Relaxed structures: amorphous SiO2/HfO2 with an oxide layer of 50% Mo and 50% Sr

Each slab has the added oxide between SiO2 below and HfO2 above. Learned potentials melted, quenched and relaxed it. DFT then relaxed only its middle, for up to 12 steps.

A slab (Hf24Mo4O112Si24Sr4), relaxed in r2SCAN:
168
Lattice="10.5 0 0 0 10.5 0 0 0 30" pbc="T T F"
O 8.124 0.929 5.343
O 9.106 3.44 5.544
O 7.974 6.078 5.487
O 0.269 1.223 5.615
O 7.489 8.835 5.56
O 5.513 0.102 5.656
Si 9.298 1.867 5.981
Si 7.098 10.354 6.005
O 2.879 0.58 6.155
O 4.642 2.486 6.248
Si 7.268 7.373 6.241
Si 8.251 4.642 6.266
O 5.643 7.14 6.28
O 1.047 9.253 6.42
Si 1.318 0.357 6.536
Si 4.408 0.924 6.54
O 6.774 4.021 6.465
O 4.247 4.987 6.502
O 2.831 7.26 6.599
Si 5.257 3.793 6.934
Si 4.265 6.544 6.923
Si 1.547 7.996 7.326
O 7.22 0.104 7.617
O 9.171 1.807 7.601
O 0.276 7.023 7.609
O 9.016 5.047 7.655
O 8.074 7.434 7.674
O 4.71 0.629 8.13
O 1.049 0.831 8.072
Si 9.333 6.546 8.229
O 5.75 8.758 8.433
O 5.366 3.629 8.547
O 4.401 6.579 8.544
O 2.059 8.61 8.733
Si 6.03 10.327 8.67
Si 10.263 1.562 8.754
O 0.18 3.088 9.084
O 2.837 3.448 9.107
Si 5.2 7.656 9.466
Si 4.365 3.406 9.805
O 9.213 6.791 9.83
O 9.75 0.646 9.96
Si 1.412 3.503 10.048
Si 2.574 8.884 10.242
O 6.533 7.179 10.281
O 6.124 10.363 10.251
O 5.319 2.23 10.515
O 4.099 8.252 10.498
O 2.827 10.489 10.547
Si 8.054 7.583 10.689
O 1.203 4.833 10.835
O 8.4 9.156 10.772
O 1.331 2.148 11.028
Si 8.912 0.139 11.23
O 4.186 4.282 11.221
Si 6.158 1.098 11.267
O 1.701 8.278 11.409
O 7.758 1.279 11.492
Si 2.308 1.058 11.65
Sr 0.454 6.496 12.241
O 8.32 6.953 12.162
O 3.46 1.97 12.29
O 9.762 0.071 12.594
Si 3.914 3.48 12.626
O 5.566 0.635 12.717
O 1.815 0.164 12.916
Sr 3.375 8.523 13.273
O 5.612 6.878 13.41
O 5.308 3.185 13.481
O 2.777 4.052 13.603
O 7.517 9.032 13.574
Si 0.423 10.296 13.702
Mo 7.266 7.161 13.769
O 2.406 6.575 13.874
Si 5.551 1.659 14.007
O 0.481 8.749 14.244
O 8.091 5.734 14.401
Si 2.375 5.218 14.669
O 6.971 1.439 14.755
O 4.343 1.193 15.009
O 0.328 0.584 15.09
Hf 7.4 9.962 15.339
O 0.928 5.033 15.407
Sr 8.459 3.519 15.461
O 7.167 7.798 15.63
O 3.484 5.021 15.889
O 2.655 9.753 15.95
O 6.22 4.494 16.195
Hf 0.383 9.291 16.299
O 8.961 9.883 16.337
O 5.68 9.948 16.427
Mo 4.032 0.162 16.561
Mo 4.895 5.236 17.027
O 1.725 7.535 17.018
O 9.03 5.24 17.131
O 4.893 7.013 17.083
O 9.784 7.64 17.086
Hf 0.459 5.858 17.204
Hf 7.948 6.938 17.241
O 8.309 1.885 17.272
O 3.749 1.393 17.725
O 0.907 4.224 18.298
O 0.97 9.874 18.285
O 6.578 5.9 18.44
O 7.106 8.53 18.371
O 3.972 9.298 18.434
O 4.326 4.378 18.502
Hf 2.207 8.303 18.808
Mo 8.158 1.791 18.982
O 9.081 0.03 19.116
Hf 5.32 7.8 19.125
O 7.658 3.463 19.311
O 0.753 6.8 19.385
O 6.741 0.82 19.532
O 3.484 6.872 19.515
O 1.731 1.681 20.035
Hf 0.723 3.435 20.006
O 8.38 7.042 20.044
Hf 7.755 9.345 20.043
Hf 0.454 0.151 20.125
Sr 4.162 0.774 20.114
O 9.705 2.05 20.155
Hf 7.329 5.243 20.273
Hf 4.104 5.182 20.424
O 5.69 6.512 20.665
O 5.823 9.156 20.698
O 1.983 9.317 20.699
O 9.485 4.761 20.784
O 5.715 4.022 20.91
O 2.332 4.269 20.91
Hf 10.158 6.804 20.899
O 9.595 8.989 20.959
O 0.539 0.165 22.508
O 4.039 0.172 22.505
O 7.539 0.173 22.507
O 0.543 5.415 22.512
O 4.04 5.424 22.509
O 7.539 5.425 22.512
O 0.541 2.889 22.702
O 4.04 2.898 22.705
O 7.543 2.899 22.7
O 0.54 8.139 22.693
O 4.041 8.146 22.707
O 7.539 8.146 22.705
Hf 2.29 4.011 22.994
Hf 5.791 4.015 22.99
Hf 9.293 4.013 22.994
Hf 2.289 9.26 22.986
Hf 5.789 9.263 22.992
Hf 9.29 9.262 22.987
Hf 0.539 1.422 24.093
Hf 4.039 1.425 24.09
Hf 7.54 1.429 24.089
Hf 0.54 6.677 24.091
Hf 4.039 6.675 24.096
Hf 7.539 6.678 24.096
O 2.288 0.13 24.458
O 5.787 0.135 24.461
O 9.289 0.132 24.46
O 2.288 2.571 24.523
O 5.792 2.575 24.515
O 9.29 2.574 24.52
O 2.292 5.382 24.466
O 5.788 5.384 24.464
O 9.29 5.384 24.465
O 2.285 7.824 24.517
O 5.79 7.826 24.524
O 9.293 7.826 24.516

A slab (Hf24Mo4O112Si24Sr4), relaxed in r2SCAN:
168
Lattice="10.5 0 0 0 10.5 0 0 0 30" pbc="T T F"
O 7.371 4.934 5.288
O 4.651 5.591 5.26
O 1.428 1.684 5.536
O 9.384 2.866 5.53
O 2.756 3.813 5.497
O 6.246 7.569 5.475
O 9.777 0.232 5.8
Si 6.162 5.963 5.777
O 4.251 1.66 5.962
Si 10.389 1.69 6.104
O 6.855 2.518 6.14
Si 8.045 3.649 6.117
Si 3.29 5.213 6.079
O 2.093 6.323 6.091
O 6.211 10.37 6.101
Si 2.782 2.344 6.184
O 8.3 8.687 6.248
O 0.492 8.458 6.438
Si 6.706 8.83 6.421
Si 5.757 1.38 6.575
Si 9.676 9.382 6.684
Si 1.117 7.121 7.13
O 6.214 5.723 7.383
O 8.59 4.231 7.557
O 3.717 4.89 7.609
O 10.267 6.33 7.616
O 10.495 1.789 7.736
O 2.528 2.356 7.803
O 6.161 8.542 7.918
O 5.701 1.542 8.188
O 9.468 9.701 8.254
O 0.676 4.146 8.42
Si 9.78 4.975 8.382
Si 5.046 5.304 8.415
O 2.06 7.514 8.401
Si 1.121 2.605 8.577
O 4.704 6.671 9.203
O 5.478 4.048 9.275
Si 5.56 8.051 9.317
Si 5.496 2.453 9.491
O 4.651 9.311 9.817
O 9.285 5.111 9.892
O 0.96 9.321 9.9
Si 9.862 9.624 9.851
Si 1.694 7.871 9.958
O 1.202 2.21 10.128
O 4.127 2.03 10.237
O 6.708 2.253 10.525
O 0.817 6.651 10.526
O 6.578 7.689 10.522
O 9.43 0.421 10.734
O 9.249 8.38 10.699
Si 10.29 5.556 11.084
O 2.873 8.011 11.064
Si 3.945 9.202 11.281
Si 1.134 2.795 11.644
O 0.705 4.349 11.63
O 3.215 0.059 11.748
Si 3.787 1.568 11.744
Si 6.579 2.423 12.136
O 9.224 6.183 12.14
Si 6.294 7.679 12.14
Si 9.203 7.855 12.247
Si 9.352 0.898 12.312
O 2.632 2.591 12.292
O 5.122 8.847 12.35
O 0.024 2.005 12.483
O 5.202 1.547 12.572
O 7.878 1.568 12.616
O 7.697 8.309 12.746
O 6.461 3.797 12.862
O 5.948 6.377 12.925
O 10.378 8.073 13.292
O 9.413 10.337 13.476
Sr 8.042 5.012 14.138
Sr 4.456 5.025 14.178
Sr 6.795 10.373 14.188
O 10.49 4.405 14.396
Hf 10.019 9.023 15.074
O 5.683 8.463 15.209
O 8.354 7.479 15.292
O 4.999 3.089 15.498
O 1.614 2.529 15.634
O 8.754 2.86 15.588
O 1.094 9.935 15.749
Mo 0.031 3.386 15.799
O 2.783 5.929 15.836
O 6.243 5.801 15.941
O 8.644 10.169 15.983
Mo 6.77 7.475 16.118
O 6.403 0.904 16.312
O 0.32 7.37 16.276
O 3.687 0.964 16.585
Hf 1.655 0.831 16.944
Mo 5.064 2.08 16.895
Mo 1.778 6.697 17.035
Hf 8.309 1.325 17.086
O 0.138 4.606 17.118
O 10.33 1.74 17.206
O 2.613 8.081 17.596
O 6.865 2.882 17.764
O 6.849 8.169 17.767
O 4.171 3.138 18.119
O 1.823 5.714 18.694
O 8.153 0.331 18.86
O 1.841 0.415 18.879
O 5.304 0.606 18.906
O 8.652 5.595 18.96
O 5.339 5.237 19.151
Hf 7.151 4.201 19.309
Hf 10.454 4.522 19.257
Hf 6.405 9.447 19.337
O 9.098 3.034 19.518
Hf 3.358 4.387 19.51
O 1.495 3.255 19.577
O 4.748 8.348 19.8
O 10.286 8.048 20.073
Sr 2.137 8.403 20.263
Hf 1.833 1.48 20.544
O 7.17 7.958 20.503
Hf 8.566 1.374 20.55
O 6.799 2.685 20.584
Hf 5.428 6.681 20.637
Hf 8.911 6.908 20.61
Hf 5.123 1.509 20.655
O 3.635 2.85 20.75
O 10.466 0.733 21.019
O 10.337 5.35 21.038
O 3.594 5.72 21.014
O 6.852 0.155 21.083
O 3.423 0.258 21.121
O 7.05 5.426 21.097
O 1.734 1.49 22.74
O 5.229 1.489 22.734
O 8.737 1.492 22.732
O 1.734 6.739 22.736
O 5.232 6.74 22.736
O 8.735 6.743 22.734
O 1.732 4.217 22.93
O 5.229 4.218 22.925
O 8.731 4.22 22.927
O 1.735 9.466 22.928
O 5.23 9.468 22.932
O 8.734 9.472 22.928
Hf 3.482 0.086 23.225
Hf 6.982 0.085 23.219
Hf 10.485 0.088 23.221
Hf 3.481 5.338 23.221
Hf 6.981 5.337 23.22
Hf 10.481 5.337 23.22
Hf 1.732 2.753 24.322
Hf 5.23 2.752 24.315
Hf 8.732 2.751 24.315
Hf 1.732 8.002 24.319
Hf 5.232 8.001 24.32
Hf 8.733 8.004 24.316
O 3.483 1.463 24.694
O 6.983 1.462 24.685
O 10.482 1.462 24.692
O 3.482 3.904 24.747
O 6.979 3.901 24.741
O 10.479 3.903 24.745
O 3.482 6.712 24.692
O 6.983 6.712 24.688
O 10.483 6.714 24.688
O 6.982 9.153 24.745
O 10.483 9.155 24.746
O 3.481 9.153 24.752

A slab (Hf24Mo4O112Si24Sr4), relaxed in r2SCAN:
168
Lattice="10.5 0 0 0 10.5 0 0 0 30" pbc="T T F"
O 0.847 8.879 5.127
O 0.932 1.259 5.343
O 0.265 6.257 5.454
O 2.784 7.264 5.469
Si 1.23 7.497 5.897
O 1.045 3.868 6.048
Si 0.783 10.255 5.978
O 8.918 4.305 6.116
O 5.348 8.243 6.079
O 4.71 5.647 6.207
Si 4.135 7.156 6.326
Si 10.377 4.962 6.361
Si 1.398 2.364 6.472
O 9.794 10.191 6.574
O 8.168 1.87 6.698
O 2.973 2.084 6.773
O 4.761 0.127 6.864
O 6.418 3.913 6.894
O 2.071 10.156 6.996
Si 7.937 3.423 7.071
Si 5.804 9.42 7.147
O 7.31 9.97 7.079
Si 8.584 0.428 7.321
Si 3.33 0.616 7.403
Si 5.347 4.935 7.523
O 1.03 7.616 7.527
O 0.608 2.029 7.853
O 10.328 5.417 7.923
O 3.703 7.353 7.885
O 4.253 4.157 8.432
O 5.888 6.121 8.545
O 8.192 3.64 8.644
Si 0.256 6.779 8.692
O 5.713 8.797 8.651
O 9.165 0.664 8.843
Si 4.938 7.411 8.941
O 3.46 0.611 9.01
Si 0.021 1.451 9.26
O 9.534 7.596 9.392
O 1.25 6.297 9.87
O 0.952 0.49 10.124
Si 8.411 3.017 10.121
Si 4.316 4.008 10.055
O 10 2.653 10.236
O 7.788 9.409 10.246
Si 4.297 0.998 10.349
O 4.809 2.499 10.253
O 4.404 7.529 10.461
O 7.575 1.701 10.597
Si 8.473 7.968 10.573
O 2.843 4.286 10.672
O 5.448 4.913 10.745
O 7.38 6.77 10.693
O 5.562 0.107 10.805
Si 7.168 0.184 11.044
O 8.043 4.246 11.098
O 2.264 8.97 11.111
Si 1.78 5.484 11.167
Si 6.85 5.382 11.38
Si 1.786 10.48 11.437
O 3.173 0.918 11.509
Si 3.388 7.933 11.707
O 0.728 4.745 12.096
O 2.657 6.517 12.058
O 9.128 8.182 12.054
O 7.681 10.451 12.593
O 1.19 0.357 12.849
Sr 2.039 2.825 12.93
O 4.583 3.232 12.985
O 6.804 5.425 12.959
O 4.025 8.484 13.062
Sr 9.172 4.659 13.333
Si 8.353 8.999 13.278
O 7.46 2.591 13.908
O 7.27 8.163 14.026
O 9.409 9.754 14.235
Mo 5.683 3.01 14.313
Sr 5.434 6.854 14.326
O 10.193 2.668 14.482
Hf 8.806 1.1 14.589
Sr 2.959 10.317 14.608
O 5.056 1.6 15.075
O 2.122 1.99 15.224
O 5.525 4.469 15.355
O 9.231 5.29 15.626
O 2.924 4.936 15.705
Si 0.682 2.317 15.797
O 7.786 0.697 16.195
O 10.321 0.951 16.245
O 2.112 9.068 16.637
O 0.553 3.421 16.977
Mo 3.95 4.939 17.047
O 4.838 6.56 17.049
Mo 8.67 5.195 17.232
O 0.454 6.896 17.182
O 4.688 3.347 17.43
O 7.557 3.843 17.433
O 7.598 6.588 17.495
Hf 8.986 0.387 17.699
Mo 1.183 8.273 17.869
O 2.767 4.998 18.523
O 10.294 9.309 18.49
O 2.202 1.88 18.737
O 9.749 5.038 18.749
O 7.819 9.306 18.696
O 7.467 1.458 18.841
Hf 6.014 6.997 18.849
O 9.93 1.798 18.893
Hf 6.09 3.13 18.949
Hf 0.923 3.268 18.971
O 5.045 8.767 19.001
O 4.95 1.459 19.121
O 5.402 5.122 19.131
O 2.252 7.784 19.26
Hf 6.22 10.403 19.504
O 7.503 6.842 20.196
O 7.594 3.615 20.323
Hf 3.293 1.627 20.37
Hf 3.717 4.97 20.434
Hf 8.764 1.814 20.538
Hf 3.54 8.816 20.508
Hf 8.972 8.874 20.453
O 2.381 10.369 20.515
O 2.282 3.549 20.631
Hf 8.821 5.322 20.569
O 4.861 3.363 20.844
O 4.541 6.895 20.834
O 10.088 3.471 20.918
O 9.983 7.029 20.943
O 4.858 10.355 21.029
O 7.541 10.443 20.965
O 10.018 10.468 20.964
O 3.647 1.702 22.599
O 8.894 1.7 22.595
O 3.642 5.193 22.601
O 8.892 5.193 22.602
O 3.646 8.692 22.602
O 8.894 8.69 22.601
O 0.92 1.696 22.795
O 6.171 1.695 22.791
O 0.917 5.195 22.804
O 6.169 5.194 22.798
O 0.92 8.693 22.798
O 6.17 8.693 22.795
Hf 5.054 3.444 23.083
Hf 10.305 3.444 23.088
Hf 5.055 6.942 23.085
Hf 10.305 6.944 23.091
Hf 5.058 10.445 23.084
Hf 10.308 10.445 23.082
Hf 2.392 1.695 24.183
Hf 7.642 1.695 24.179
Hf 2.391 5.193 24.187
Hf 7.64 5.193 24.186
Hf 2.391 8.693 24.186
Hf 7.64 8.693 24.183
O 8.934 10.447 24.549
O 1.242 3.443 24.615
O 3.683 3.444 24.557
O 6.492 3.443 24.608
O 8.934 3.443 24.559
O 1.242 6.946 24.618
O 3.682 6.943 24.556
O 6.492 6.945 24.611
O 8.932 6.944 24.561
O 1.245 10.445 24.609
O 3.685 10.447 24.554
O 6.495 10.446 24.609
